Relaxed crystal structures

Ca(OH)F (Pmn21), relaxed in HSE06:
{"group": "Pmn2_1", "cell": {"a": 3.547, "b": 5.608, "c": 4.945}, "sites": [["Ca", "2a", 0, 0.2448, 0], ["O", "2a", 0, 0.8813, 0.2281], ["H", "2a", 0, 0.7811, 0.069], ["F", "2a", 0, 0.5985, 0.7508]]}

AlO(OH) (Pmn21), relaxed in HSE06:
{"group": "Pmn2_1", "cell": {"a": 2.828, "b": 4.229, "c": 4.715}, "sites": [["Al", "2a", 0, 0.2779, 0], ["O", "2a", 0, -0.002, 0.3557], ["H", "2a", 0, 1.1904, 0.4823], ["O", "2a", 0, 0.4995, 0.6588]]}

Mg(OH)F (Pmn21), relaxed in HSE06:
{"group": "Pmn2_1", "cell": {"a": 3.067, "b": 5.028, "c": 4.562}, "sites": [["Mg", "2a", 0, 0.2394, 0], ["O", "2a", 0, 0.8983, 0.2461], ["H", "2a", 0, 0.7838, 0.0762], ["F", "2a", 0, 0.5856, 0.7392]]}

NaHF2 (Pnnm), relaxed in HSE06:
{"group": "Pnnm", "cell": {"a": 4.72, "b": 5.569, "c": 3.441}, "sites": [["Na", "2a", 0, 0, 0], ["H", "2c", 0, 0.5, 0], ["F", "4g", 0.1969, 0.3845, 0]]}

LiHF2 (Pnnm), relaxed in HSE06:
{"group": "Pnnm", "cell": {"a": 4.333, "b": 5.006, "c": 2.972}, "sites": [["Li", "2a", 0, 0, 0], ["H", "2c", 0, 0.5, 0], ["F", "4g", 0.2148, 0.3719, 0]]}

LiHF2 (I-4m2), relaxed in HSE06:
{"group": "I-4m2", "cell": {"a": 3.153, "c": 8.59}, "sites": [["Li", "2a", 0, 0, 0], ["H", "2c", 0, 0.5, 0.25], ["F", "4f", 0, 0.5, 0.1186]]}

LiHF2 (Pmn21), relaxed in HSE06:
{"group": "Pmn2_1", "cell": {"a": 3.134, "b": 5.093, "c": 4.943}, "sites": [["Li", "2a", 0, 0.1072, 0], ["F", "2a", 0, 0.8631, 0.2856], ["H", "2a", 0, 0.5922, 0.2372], ["F", "2a", 0, 0.3998, 0.226]]}

Be(OH)F (Pmn21), relaxed in HSE06:
{"group": "Pmn2_1", "cell": {"a": 2.755, "b": 2.71, "c": 9.082}, "sites": [["Be", "2a", 0, 0.0628, 0], ["O", "2a", 0, 0.9411, 0.5927], ["H", "2a", 0, 0.6807, 0.665], ["F", "2a", 0, 0.5714, 0.9054]]}

Be(OH)F (Pmn21), relaxed in HSE06:
{"group": "Pmn2_1", "cell": {"a": 2.775, "b": 5.017, "c": 4.178}, "sites": [["Be", "2a", 0, 0.1284, 0], ["O", "2a", 0, 0.8797, 0.2634], ["H", "2a", 0, 0.6947, 0.1761], ["F", "2a", 0, 0.372, 0.1948]]}

HBO2 (Pmn21), relaxed in HSE06:
{"group": "Pmn2_1", "cell": {"a": 2.55, "b": 2.462, "c": 8.136}, "sites": [["B", "2a", 0, 0.1345, 0], ["O", "2a", 0, 0.8811, 0.6065], ["H", "2a", 0, 0.726, 0.7216], ["O", "2a", 0, 0.6359, 0.9076]]}

KHF2 (Pnnm), relaxed in HSE06:
{"group": "Pnnm", "cell": {"a": 5.216, "b": 6.275, "c": 4.057}, "sites": [["K", "2a", 0, 0, 0], ["H", "2c", 0, 0.5, 0], ["F", "4g", 0.1822, 0.4022, 0]]}
